Relaxed structures from a DFT study of CH3CHCH adsorbed on Mo(321)

They can include metastable forms and reference structures, such as a clean host or a free molecule. Learned potentials proposed many of the starting structures, and made any amorphous part.

A slab (C3H5Mo66), relaxed in rev-vdW-DF2 with the first 30 atoms held:
74
Lattice="9.9571 0 0 -1.9914 11.1768 0 0 0 25" pbc="T T F"
Mo 0 0 6
Mo 7.966 1.863 6
Mo 5.974 3.726 6
Mo 3.983 5.588 6
Mo 1.991 7.451 6
Mo 0 9.314 6
Mo 2.987 0.532 6.841
Mo 0.996 2.395 6.841
Mo 8.961 4.258 6.841
Mo 6.97 6.121 6.841
Mo 4.978 7.983 6.841
Mo 2.987 9.846 6.841
Mo 5.974 1.065 7.683
Mo 3.983 2.927 7.683
Mo 1.991 4.79 7.683
Mo 0 6.653 7.683
Mo 7.966 8.516 7.683
Mo 5.974 10.379 7.683
Mo 8.961 1.597 8.525
Mo 6.97 3.46 8.525
Mo 4.978 5.322 8.525
Mo 2.987 7.185 8.525
Mo 0.996 9.048 8.525
Mo -0.996 10.911 8.525
Mo 3.983 0.266 9.366
Mo 1.991 2.129 9.366
Mo 0 3.992 9.366
Mo 7.966 5.854 9.366
Mo 5.974 7.717 9.366
Mo 3.983 9.58 9.366
Mo 6.993 0.792 10.209
Mo 4.991 2.659 10.221
Mo 3.006 4.504 10.213
Mo 1.014 6.375 10.229
Mo -0.972 8.244 10.207
Mo 6.991 10.107 10.211
Mo 0.042 1.309 11.068
Mo 8.006 3.182 11.076
Mo 6.008 5.024 11.081
Mo 4.02 6.881 11.073
Mo 2.033 8.755 11.068
Mo 0.042 10.618 11.069
Mo 3.018 1.829 11.899
Mo 1.036 3.702 11.894
Mo -0.948 5.572 11.882
Mo 7.017 7.411 11.917
Mo 5.019 9.305 11.897
Mo 3.027 11.137 11.895
Mo 6.031 2.324 12.743
Mo 7.998 9.83 12.75
Mo 8.01 0.526 12.765
Mo 4.003 4.254 12.829
Mo 2.013 6.114 12.751
Mo 0.017 7.975 12.783
Mo 0.997 1.101 13.495
Mo 8.95 2.949 13.492
Mo 4.964 6.754 13.519
Mo 2.959 8.539 13.493
Mo 0.978 10.381 13.495
Mo 6.915 4.755 13.57
Mo 4.036 1.543 14.217
Mo -0.073 5.315 14.191
Mo 7.96 7.176 14.227
Mo 5.96 9.066 14.221
Mo 3.962 10.878 14.24
Mo 1.991 3.399 14.27
C 5.078 4.82 14.692
C 4.14 3.793 15.249
H 4.887 5.793 15.292
H 4.737 2.904 15.648
H 2.066 4.502 15.969
C 3.148 4.252 16.315
H 3.42 5.237 16.73
H 3.052 3.518 17.125

A slab (C3H5Mo66), relaxed in rev-vdW-DF2 with the first 30 atoms held:
74
Lattice="9.9571 0 0 -1.9914 11.1768 0 0 0 25" pbc="T T F"
Mo 0 0 6
Mo 7.966 1.863 6
Mo 5.974 3.726 6
Mo 3.983 5.588 6
Mo 1.991 7.451 6
Mo 0 9.314 6
Mo 2.987 0.532 6.841
Mo 0.996 2.395 6.841
Mo 8.961 4.258 6.841
Mo 6.97 6.121 6.841
Mo 4.978 7.983 6.841
Mo 2.987 9.846 6.841
Mo 5.974 1.065 7.683
Mo 3.983 2.927 7.683
Mo 1.991 4.79 7.683
Mo 0 6.653 7.683
Mo 7.966 8.516 7.683
Mo 5.974 10.379 7.683
Mo 8.961 1.597 8.525
Mo 6.97 3.46 8.525
Mo 4.978 5.322 8.525
Mo 2.987 7.185 8.525
Mo 0.996 9.048 8.525
Mo -0.996 10.911 8.525
Mo 3.983 0.266 9.366
Mo 1.991 2.129 9.366
Mo 0 3.992 9.366
Mo 7.966 5.854 9.366
Mo 5.974 7.717 9.366
Mo 3.983 9.58 9.366
Mo 6.986 0.788 10.216
Mo 4.998 2.651 10.222
Mo 3.008 4.519 10.213
Mo 1.018 6.385 10.213
Mo -0.972 8.246 10.22
Mo 6.983 10.097 10.212
Mo 0.018 10.621 11.036
Mo 0.036 1.302 11.072
Mo 7.998 3.171 11.067
Mo 6.009 5.025 11.067
Mo 4.023 6.906 11.068
Mo 2.031 8.769 11.081
Mo 3.009 1.842 11.904
Mo 1.034 3.709 11.895
Mo -0.963 5.562 11.899
Mo 7.01 7.424 11.904
Mo 5.017 9.31 11.926
Mo 2.997 11.176 11.895
Mo 8.029 0.533 12.761
Mo 5.99 2.348 12.787
Mo 4.004 4.253 12.765
Mo 2.007 6.118 12.759
Mo 0.016 7.973 12.755
Mo 8.006 9.834 12.765
Mo 0.987 1.105 13.476
Mo 8.922 2.954 13.485
Mo 6.93 4.792 13.485
Mo 4.971 6.685 13.475
Mo 2.983 8.534 13.547
Mo 0.983 10.395 13.544
Mo 1.97 3.462 14.219
Mo -0.034 5.289 14.207
Mo 7.952 7.158 14.214
Mo 5.961 9.055 14.248
Mo 3.947 1.628 14.273
Mo 3.982 10.875 14.332
C 2.275 9.645 15.285
C 2.018 11.03 15.507
H 5.197 10.165 15.586
H 2.472 7.616 16.078
C 2.177 8.63 16.405
H 3.667 0.135 16.521
H 1.136 8.563 16.765
H 2.835 8.917 17.242

A slab (C3H5Mo66), relaxed in rev-vdW-DF2 with the first 30 atoms held:
74
Lattice="9.9571 0 0 -1.9914 11.1768 0 0 0 25" pbc="T T F"
Mo 0 0 6
Mo 7.966 1.863 6
Mo 5.974 3.726 6
Mo 3.983 5.588 6
Mo 1.991 7.451 6
Mo 0 9.314 6
Mo 2.987 0.532 6.841
Mo 0.996 2.395 6.841
Mo 8.961 4.258 6.841
Mo 6.97 6.121 6.841
Mo 4.978 7.983 6.841
Mo 2.987 9.846 6.841
Mo 5.974 1.065 7.683
Mo 3.983 2.927 7.683
Mo 1.991 4.79 7.683
Mo 0 6.653 7.683
Mo 7.966 8.516 7.683
Mo 5.974 10.379 7.683
Mo 8.961 1.597 8.525
Mo 6.97 3.46 8.525
Mo 4.978 5.322 8.525
Mo 2.987 7.185 8.525
Mo 0.996 9.048 8.525
Mo -0.996 10.911 8.525
Mo 3.983 0.266 9.366
Mo 1.991 2.129 9.366
Mo 0 3.992 9.366
Mo 7.966 5.854 9.366
Mo 5.974 7.717 9.366
Mo 3.983 9.58 9.366
Mo 6.994 0.788 10.217
Mo 5.001 2.658 10.22
Mo 3.003 4.51 10.208
Mo 1.013 6.38 10.216
Mo -0.976 8.237 10.222
Mo 6.992 10.106 10.216
Mo 5.996 5.039 11.045
Mo 0.037 1.313 11.069
Mo 8.005 3.173 11.087
Mo 4.019 6.89 11.072
Mo 2.029 8.764 11.067
Mo 0.036 10.615 11.069
Mo 3.02 1.834 11.909
Mo 1.033 3.72 11.919
Mo -0.97 5.578 11.917
Mo 6.988 7.426 11.904
Mo 5.02 9.291 11.903
Mo 3.023 11.151 11.899
Mo 2.066 6.135 12.747
Mo 7.988 0.528 12.769
Mo 5.989 2.377 12.756
Mo 4.01 4.248 12.771
Mo 0.025 7.96 12.79
Mo 7.994 9.82 12.776
Mo 0.971 1.108 13.483
Mo 8.939 2.932 13.532
Mo 6.904 4.763 13.513
Mo 4.984 6.672 13.482
Mo 2.955 8.551 13.49
Mo 0.96 10.381 13.489
Mo 3.966 1.562 14.208
Mo 1.982 3.464 14.223
Mo 5.969 9.036 14.243
Mo 3.957 10.875 14.215
Mo -0.038 5.318 14.25
Mo 7.914 7.256 14.292
C 8.244 4.217 15.234
H 8.309 3.33 15.901
C 8.4 5.537 15.883
H 7.413 6.148 15.885
C -0.997 5.618 17.298
H -0.022 5.108 17.361
H -0.853 6.665 17.604
H 8.285 5.136 18.026

A slab (C3H5Mo66), relaxed in rev-vdW-DF2 with the first 30 atoms held:
74
Lattice="9.9571 0 0 -1.9914 11.1768 0 0 0 25" pbc="T T F"
Mo 0 0 6
Mo 7.966 1.863 6
Mo 5.974 3.726 6
Mo 3.983 5.588 6
Mo 1.991 7.451 6
Mo 0 9.314 6
Mo 2.987 0.532 6.841
Mo 0.996 2.395 6.841
Mo 8.961 4.258 6.841
Mo 6.97 6.121 6.841
Mo 4.978 7.983 6.841
Mo 2.987 9.846 6.841
Mo 5.974 1.065 7.683
Mo 3.983 2.927 7.683
Mo 1.991 4.79 7.683
Mo 0 6.653 7.683
Mo 7.966 8.516 7.683
Mo 5.974 10.379 7.683
Mo 8.961 1.597 8.525
Mo 6.97 3.46 8.525
Mo 4.978 5.322 8.525
Mo 2.987 7.185 8.525
Mo 0.996 9.048 8.525
Mo -0.996 10.911 8.525
Mo 3.983 0.266 9.366
Mo 1.991 2.129 9.366
Mo 0 3.992 9.366
Mo 7.966 5.854 9.366
Mo 5.974 7.717 9.366
Mo 3.983 9.58 9.366
Mo 6.992 0.791 10.207
Mo 4.992 2.66 10.231
Mo 3.013 4.513 10.22
Mo 1.013 6.377 10.218
Mo -0.975 8.243 10.214
Mo 6.992 10.107 10.214
Mo 0.043 1.303 11.069
Mo 8.006 3.181 11.067
Mo 6.012 5.023 11.08
Mo 4.017 6.89 11.073
Mo 2.027 8.759 11.062
Mo 0.041 10.62 11.071
Mo 3.016 1.851 11.926
Mo 1.018 3.72 11.893
Mo -0.956 5.584 11.899
Mo 7.003 7.425 11.909
Mo 5.018 9.305 11.9
Mo 3.022 11.137 11.894
Mo 8 0.527 12.77
Mo 6.033 2.342 12.751
Mo 2.014 6.117 12.762
Mo 0.015 7.99 12.775
Mo 7.985 9.84 12.768
Mo 4.001 4.268 12.853
Mo 1.014 1.077 13.488
Mo 8.966 2.95 13.464
Mo 6.922 4.807 13.543
Mo 4.945 6.762 13.479
Mo 2.943 8.553 13.494
Mo 0.964 10.36 13.496
Mo 4.103 1.554 14.247
Mo 1.882 3.537 14.241
Mo -0.038 5.302 14.23
Mo 7.926 7.162 14.22
Mo 5.961 9.055 14.227
Mo 3.947 10.883 14.244
C 5.32 3.498 14.544
C 3.994 3.773 15.168
H 6.166 3.742 15.271
H 3.45 2.783 15.645
H 4.4 5.704 16.045
C 4 4.723 16.362
H 2.986 4.894 16.756
H 4.635 4.335 17.178

A slab (C3H5Mo66), relaxed in rev-vdW-DF2 with the first 30 atoms held:
74
Lattice="9.9571 0 0 -1.9914 11.1768 0 0 0 25" pbc="T T F"
Mo 0 0 6
Mo 7.966 1.863 6
Mo 5.974 3.726 6
Mo 3.983 5.588 6
Mo 1.991 7.451 6
Mo 0 9.314 6
Mo 2.987 0.532 6.841
Mo 0.996 2.395 6.841
Mo 8.961 4.258 6.841
Mo 6.97 6.121 6.841
Mo 4.978 7.983 6.841
Mo 2.987 9.846 6.841
Mo 5.974 1.065 7.683
Mo 3.983 2.927 7.683
Mo 1.991 4.79 7.683
Mo 0 6.653 7.683
Mo 7.966 8.516 7.683
Mo 5.974 10.379 7.683
Mo 8.961 1.597 8.525
Mo 6.97 3.46 8.525
Mo 4.978 5.322 8.525
Mo 2.987 7.185 8.525
Mo 0.996 9.048 8.525
Mo -0.996 10.911 8.525
Mo 3.983 0.266 9.366
Mo 1.991 2.129 9.366
Mo 0 3.992 9.366
Mo 7.966 5.854 9.366
Mo 5.974 7.717 9.366
Mo 3.983 9.58 9.366
Mo 6.992 0.794 10.218
Mo 4.998 2.655 10.219
Mo 2.997 4.521 10.187
Mo 1.014 6.377 10.219
Mo -0.976 8.245 10.217
Mo 6.99 10.103 10.218
Mo 0.038 1.305 11.074
Mo 8.002 3.183 11.078
Mo 6.016 5.029 11.059
Mo 4.018 6.896 11.069
Mo 2.028 8.754 11.068
Mo 0.037 10.618 11.077
Mo 3.013 1.853 11.913
Mo 1.025 3.717 11.895
Mo -0.943 5.58 11.897
Mo 7.005 7.414 11.911
Mo 5.014 9.296 11.906
Mo 3.021 11.139 11.903
Mo 4.002 4.264 12.72
Mo 7.991 0.527 12.783
Mo 6.006 2.355 12.778
Mo 2.023 6.091 12.778
Mo 0.024 7.981 12.775
Mo 7.978 9.824 12.767
Mo 1 1.078 13.496
Mo 8.969 2.965 13.48
Mo 6.885 4.795 13.549
Mo 4.936 6.736 13.492
Mo 2.95 8.535 13.494
Mo 0.956 10.367 13.486
Mo 4.013 1.673 14.237
Mo -0.026 5.287 14.239
Mo 7.936 7.145 14.219
Mo 5.953 9.029 14.225
Mo 3.949 10.874 14.226
Mo 1.903 3.466 14.297
C 5.134 3.703 14.578
H 6.104 3.859 15.188
C 4.013 3.457 15.547
H 3.295 4.349 15.563
C 4.363 3.131 16.997
H 5.017 2.244 17.057
H 4.899 3.97 17.478
H 3.457 2.923 17.584
